Relaxed structures from a DFT study of the aqueous equilibrium [Fe(H2O)6]²⁺ + C3H2O4²⁻ ⇌ [Fe(C3H2O4)(H2O)4] + 2 H2O; ligand, in any protonation state: malonate

They can include metastable forms and fragments. Learned potentials proposed many of the starting structures.

A dissolved species (3 C, 1 Fe, 10 H and 8 O atoms, quintet), relaxed in B3LYP-D4 in a continuum of water:
22
pbc="F F F"
Fe -0.004 -0.631 -0.014
O -0.736 3.19 1.627
C -0.442 2.251 0.858
O -0.369 1.031 1.228
C -0.118 2.582 -0.605
C -0.823 1.731 -1.662
O -0.726 0.453 -1.573
O -1.437 2.299 -2.583
H 0.965 2.411 -0.731
H -0.319 3.642 -0.795
O 2.089 -0.044 -0.432
O 0.348 -2.424 -1.185
O 0.772 -1.678 1.745
O -2.007 -1.426 0.455
H 2.426 0.661 0.143
H 2.749 -0.753 -0.378
H 1.264 -2.717 -1.318
H -0.152 -3.227 -0.965
H 0.472 -2.596 1.849
H 0.549 -1.24 2.583
H -2.118 -2.39 0.456
H -2.383 -1.125 1.297

A dissolved species (3 C, 1 Fe, 12 H and 9 O atoms, quintet), relaxed in B3LYP-D4 in a continuum of water:
25
pbc="F F F"
Fe -1.072 0.111 -0.201
O 2.091 1.145 0.959
C 2.863 0.679 0.051
O 3.638 1.383 -0.634
C 2.823 -0.834 -0.189
C 1.438 -1.34 -0.573
O 0.649 -0.498 -1.135
O 1.116 -2.524 -0.332
H 3.518 -1.108 -0.997
H 3.148 -1.359 0.722
O -2.847 0.658 0.856
O -2.129 0.495 -2.042
O -0.11 -0.063 1.756
O -1.596 -2.05 -0.23
O -0.218 2.162 -0.226
H -2.728 1.002 1.757
H -3.459 1.271 0.416
H -2.233 1.42 -2.318
H -2.994 0.079 -2.187
H 0.811 0.302 1.604
H -0.002 -0.96 2.105
H -0.696 -2.461 -0.276
H -1.988 -2.372 0.597
H -0.686 2.816 0.315
H 0.664 2.047 0.201

A dissolved species (3 C, 1 Fe, 8 H and 7 O atoms, quintet), relaxed in B3LYP-D4 in a continuum of water:
19
pbc="F F F"
Fe -0.313 0.357 0.593
O -0.258 -1.62 -0.065
C 0.46 -2.059 -1.028
O 0.483 -3.254 -1.383
C 1.314 -1.046 -1.802
C 2.16 -0.103 -0.949
O 1.555 0.593 -0.043
O 3.378 -0.008 -1.161
H 1.955 -1.571 -2.517
H 0.607 -0.414 -2.37
O -1.983 0.81 -0.6
O -0.491 2.359 1.399
O -0.857 -0.334 2.505
H -0.332 3.099 0.791
H -1.325 0.236 3.136
H -2.591 1.526 -0.355
H -1.249 -1.219 2.591
H 0.02 2.564 2.198
H -2.533 0.084 -0.938

A dissolved species (3 C, 1 Fe, 12 H and 9 O atoms, quintet), relaxed in B3LYP-D4 in a continuum of water:
25
pbc="F F F"
Fe 0.059 0.1 1.04
O -1.218 1.291 -2.513
C -0.004 0.942 -2.606
O 0.976 1.707 -2.394
C 0.269 -0.546 -2.884
C 0.124 -1.276 -1.55
O 0.865 -0.833 -0.598
O -0.706 -2.197 -1.402
H 1.299 -0.679 -3.244
H -0.443 -0.948 -3.614
O -1.018 -1.821 1.358
O 0.994 1.973 0.4
O 1.781 -0.38 2.28
O -0.737 0.98 2.836
O -1.773 0.814 0.11
H -0.513 0.531 3.668
H 1.868 -1.308 2.552
H 1.902 2.115 0.71
H -0.992 -2.197 0.444
H -2.505 0.18 0.155
H -1.699 1.113 2.859
H -1.679 1.043 -0.85
H 1.047 1.991 -0.587
H 2.648 -0.136 1.918
H -0.546 -2.462 1.912

A dissolved species (3 C, 1 Fe, 10 H and 8 O atoms, quintet), relaxed in B3LYP-D4 in a continuum of water:
22
pbc="F F F"
Fe 0.144 -0.397 -1.07
O -1.67 0.275 2.423
C -0.832 0.905 3.137
O -1.018 1.239 4.331
C 0.527 1.309 2.513
C 0.64 0.816 1.098
O 0.204 1.515 0.138
O 1.06 -0.368 0.876
H 1.326 0.884 3.139
H 0.6 2.405 2.549
O -0.945 0.321 -2.74
O 0.366 -2.465 -1.51
O 1.976 -0.013 -2.134
O -1.741 -0.718 -0.059
H 2.329 0.891 -2.113
H -0.152 -3.102 -0.991
H -1.717 -0.364 0.877
H -0.528 1.005 -3.29
H -2.053 -1.633 0.003
H 2.065 -0.309 -3.054
H -1.846 0.638 -2.559
H 1.263 -2.834 -1.565

A dissolved species with 12 outer waters (3 C, 1 Fe, 34 H and 20 O atoms, quintet), relaxed in B3LYP-D4 in a continuum of water:
58
pbc="F F F"
Fe 0.426 -0.092 0.085
O 0.223 3.887 1.517
C 0.252 2.913 0.733
O -0.034 1.723 1.087
C 0.683 3.163 -0.713
C 0.026 2.296 -1.78
O 0.086 1.023 -1.646
O -0.513 2.857 -2.757
H 1.766 2.949 -0.746
H 0.545 4.223 -0.954
O 2.602 0.403 -0.081
O 0.935 -1.962 -0.862
O 0.777 -1.045 1.994
O -1.698 -0.606 0.185
H 3.087 -0.01 0.67
H 2.935 -0.054 -0.885
H 1.744 -1.836 -1.412
H 0.272 -2.39 -1.45
H 0.337 -1.936 2.049
H 0.484 -0.526 2.788
H -1.941 -1.559 0.132
H -2.078 -0.258 1.02
O 1.941 -0.672 -4.69
H 2.02 -1.399 -5.326
H 0.986 -0.661 -4.424
O -1.967 1.618 -4.71
H -2.902 1.698 -4.467
H -1.471 2.077 -3.984
O -0.607 -0.566 -3.71
H -0.366 -0.004 -2.926
H -1.209 0.025 -4.217
O 0.01 0.349 4.187
H 0.36 0.053 5.039
H 0.056 1.343 4.198
O -2.928 3.054 4.105
H -2.822 2.265 3.524
H -3.373 2.723 4.9
O -0.986 -2.971 -2.586
H -0.966 -2.119 -3.098
H -0.693 -3.665 -3.196
O -2.217 0.893 2.493
H -1.758 0.419 3.212
H -1.466 1.35 2.041
O -0.094 3.081 4.145
H -1.065 3.161 4.267
H 0.046 3.366 3.207
O 3.124 -1.183 -2.305
H 2.766 -1.008 -3.216
H 3.922 -1.719 -2.424
O 3.514 -0.907 2.178
H 3.95 -1.749 1.98
H 2.551 -1.117 2.216
O -0.373 -3.48 1.98
H -0.883 -3.702 2.773
H -1.028 -3.481 1.244
O -2.139 -3.284 -0.145
H -3.034 -3.656 -0.158
H -1.818 -3.292 -1.079
